Relaxed structures from a DFT study of InMe3 adsorbed on a free monolayer of MoS2, with one top S in 16 missing

They can include metastable forms and reference structures, such as a clean host or a free molecule. Learned potentials proposed many of the starting structures, and made any amorphous part.

A slab (C3H9InMo16S31), relaxed in r2SCAN+rVV10 with the first atom held:
60
Lattice="12.6927 0 0 -6.3464 10.9922 0 0 0 24" pbc="T T F"
S 1.587 0.916 5.052
S 11.072 0.913 5.043
S 4.765 6.421 5.047
S 7.893 6.42 5.044
S -3.197 9.197 5.043
S 3.163 9.197 5.045
S 6.329 9.172 4.99
S 4.746 0.935 5.096
S 7.912 0.933 5.094
S -0.017 3.678 5.068
S 3.168 3.674 5.087
S 6.329 3.676 5.096
S 9.492 3.673 5.084
S -1.605 6.429 5.069
S 1.572 6.429 5.072
S -0.018 9.187 5.085
Mo -0.023 1.819 6.601
Mo 3.156 1.84 6.643
Mo 9.508 1.836 6.637
Mo -1.608 4.593 6.625
Mo 1.574 4.592 6.627
Mo 4.75 4.606 6.642
Mo 7.91 4.605 6.639
Mo -0.018 7.349 6.627
Mo -3.218 7.359 6.599
Mo 3.184 7.359 6.602
Mo 6.33 7.397 6.561
Mo -4.827 10.056 6.558
Mo -1.617 10.093 6.639
Mo 1.581 10.092 6.638
Mo 4.792 10.063 6.56
Mo 6.33 1.848 6.654
S 1.52 0.858 8.148
S 4.738 0.925 8.203
S 7.927 0.925 8.203
S 11.133 0.856 8.155
S -0.019 3.661 8.164
S 3.152 3.684 8.197
S 6.331 3.692 8.205
S 9.508 3.681 8.191
S -1.624 6.439 8.166
S 1.588 6.439 8.168
S 4.785 6.506 8.158
S 7.877 6.503 8.157
S -3.278 9.17 8.156
S -0.018 9.171 8.192
S 3.242 9.173 8.155
H 6.748 8.958 9.758
H 5.288 9.628 10.511
C 6.358 9.46 10.646
H -0.977 2.213 10.878
In 1.072 0.339 11.014
H -2.624 10.489 10.952
H 3.67 1.259 11.168
H 0.551 3.048 11.229
C -0.044 2.159 11.439
C 3.204 0.315 11.452
H 6.503 8.791 11.498
H 3.331 0.188 12.53
H -0.29 2.16 12.504

A slab (C3H9InMo16S31), relaxed in r2SCAN+rVV10 with the first atom held:
60
Lattice="12.6927 0 0 -6.3464 10.9922 0 0 0 24" pbc="T T F"
S 1.587 0.916 5.052
S 11.074 0.914 5.043
S 4.766 6.421 5.047
S 7.892 6.421 5.044
S -3.197 9.197 5.042
S 3.164 9.197 5.044
S 6.329 9.172 4.992
S 4.746 0.935 5.093
S 7.912 0.933 5.091
S -0.016 3.677 5.068
S 3.168 3.674 5.087
S 6.328 3.677 5.094
S 9.493 3.674 5.082
S -1.605 6.428 5.067
S 1.573 6.428 5.07
S -0.018 9.186 5.082
Mo -0.022 1.819 6.602
Mo 3.157 1.84 6.642
Mo 9.508 1.836 6.635
Mo -1.608 4.593 6.624
Mo 1.575 4.592 6.627
Mo 4.75 4.606 6.641
Mo 7.91 4.604 6.637
Mo -0.017 7.349 6.626
Mo -3.217 7.358 6.598
Mo 3.185 7.359 6.602
Mo 6.33 7.398 6.563
Mo -4.826 10.057 6.559
Mo -1.616 10.093 6.636
Mo 1.581 10.092 6.635
Mo 4.791 10.063 6.56
Mo 6.331 1.848 6.651
S 1.522 0.858 8.149
S 4.739 0.925 8.2
S 7.928 0.925 8.2
S 11.132 0.858 8.153
S -0.019 3.661 8.164
S 3.153 3.683 8.196
S 6.331 3.691 8.203
S 9.508 3.681 8.19
S -1.623 6.438 8.165
S 1.589 6.439 8.167
S 4.785 6.506 8.159
S 7.879 6.501 8.155
S -3.275 9.169 8.153
S -0.018 9.171 8.19
S 3.24 9.173 8.153
H 6.99 8.746 10.02
H 5.437 9.594 10.188
C 6.409 9.42 10.651
H -0.923 2.173 10.893
H -2.57 10.45 10.921
In 1.126 0.298 11.012
H 3.728 1.211 11.205
H 0.606 3.004 11.245
C 3.258 0.258 11.45
C 0.011 2.115 11.452
H 6.245 8.925 11.612
H 3.378 0.088 12.523
H -0.233 2.111 12.517

A slab (C3H9InMo16S31), relaxed in r2SCAN+rVV10 with the first atom held:
60
Lattice="12.6927 0 0 -6.3464 10.9922 0 0 0 24" pbc="T T F"
S 1.587 0.916 5.052
S 11.074 0.913 5.045
S 4.766 6.421 5.047
S 7.893 6.42 5.044
S -3.196 9.197 5.042
S 3.165 9.197 5.046
S 6.329 9.172 4.991
S 4.748 0.934 5.094
S 7.914 0.933 5.094
S -0.016 3.677 5.069
S 3.169 3.674 5.087
S 6.33 3.676 5.096
S 9.494 3.672 5.084
S -1.604 6.428 5.068
S 1.574 6.428 5.072
S -0.016 9.186 5.084
Mo -0.021 1.819 6.603
Mo 3.158 1.839 6.642
Mo 9.509 1.835 6.638
Mo -1.607 4.593 6.625
Mo 1.576 4.592 6.628
Mo 4.751 4.606 6.642
Mo 7.911 4.604 6.638
Mo -0.016 7.348 6.627
Mo -3.217 7.357 6.598
Mo 3.186 7.359 6.603
Mo 6.332 7.397 6.562
Mo -4.825 10.056 6.558
Mo -1.615 10.092 6.637
Mo 1.582 10.092 6.638
Mo 4.793 10.062 6.562
Mo 6.332 1.847 6.653
S 1.524 0.857 8.149
S 4.739 0.924 8.201
S 7.928 0.924 8.203
S 11.134 0.857 8.156
S -0.018 3.661 8.165
S 3.154 3.683 8.197
S 6.332 3.691 8.204
S 9.509 3.681 8.191
S -1.623 6.438 8.166
S 1.59 6.438 8.168
S 4.786 6.505 8.159
S 7.879 6.502 8.156
S -3.276 9.168 8.153
S -0.017 9.171 8.191
S 3.242 9.172 8.156
H 6.766 8.917 9.799
H 5.304 9.66 10.476
C 6.36 9.458 10.655
H -0.867 2.235 10.918
H -2.589 10.383 10.905
In 1.13 0.304 11.018
H 3.759 1.143 11.197
H 0.69 3.027 11.237
C 3.264 0.202 11.441
C 0.075 2.156 11.462
H 6.448 8.811 11.531
H 3.387 0.024 12.513
H -0.151 2.167 12.531

A slab (C3H9InMo16S31), relaxed in r2SCAN+rVV10 with the first atom held:
60
Lattice="12.6927 0 0 -6.3464 10.9922 0 0 0 24" pbc="T T F"
S 1.587 0.916 5.052
S 11.075 0.915 5.043
S 4.767 6.423 5.046
S 7.893 6.422 5.043
S -3.196 9.198 5.041
S 3.165 9.198 5.044
S 6.33 9.173 4.991
S 4.747 0.936 5.092
S 7.914 0.934 5.091
S -0.015 3.678 5.067
S 3.169 3.675 5.085
S 6.33 3.678 5.093
S 9.494 3.675 5.081
S -1.603 6.429 5.067
S 1.574 6.429 5.07
S -0.016 9.187 5.082
Mo -0.021 1.82 6.601
Mo 3.158 1.841 6.64
Mo 6.332 1.849 6.65
Mo 9.509 1.837 6.635
Mo -1.607 4.594 6.623
Mo 1.576 4.593 6.626
Mo 4.751 4.607 6.64
Mo 7.911 4.606 6.636
Mo -0.016 7.35 6.625
Mo -3.216 7.359 6.597
Mo 3.186 7.36 6.601
Mo 6.332 7.399 6.562
Mo -4.825 10.057 6.559
Mo -1.615 10.094 6.635
Mo 1.582 10.094 6.635
Mo 4.793 10.064 6.56
S 1.524 0.859 8.148
S 4.74 0.926 8.199
S 7.928 0.926 8.2
S 11.133 0.86 8.153
S -0.018 3.662 8.164
S 3.154 3.684 8.195
S 6.332 3.692 8.202
S 9.509 3.682 8.189
S -1.622 6.439 8.164
S 1.59 6.44 8.166
S 4.786 6.507 8.158
S 7.88 6.502 8.154
S -3.274 9.17 8.152
S -0.017 9.173 8.189
S 3.241 9.174 8.153
H 7.007 8.761 10.018
H 5.456 9.607 10.199
C 6.43 9.432 10.655
H -0.888 2.192 10.914
H -2.546 10.445 10.907
In 1.153 0.307 11.014
H 3.762 1.205 11.197
H 0.652 3.017 11.234
C 3.288 0.254 11.441
C 0.055 2.132 11.458
H 6.273 8.933 11.615
H 3.413 0.08 12.513
H -0.17 2.138 12.528

The free adsorbate (C3H9In), relaxed in r2SCAN+rVV10:
13
C3H9In
In -0.002 0.003 -0.01
C 2.15 -0.086 0.252
H 2.392 0.029 1.31
H 2.634 0.731 -0.285
H 2.563 -1.033 -0.094
C -1.101 -1.792 -0.533
H -0.838 -2.608 0.141
H -0.83 -2.104 -1.544
H -2.178 -1.636 -0.497
C -1.05 1.881 0.27
H -1.549 1.873 1.241
H -0.372 2.732 0.241
H -1.819 2.01 -0.493
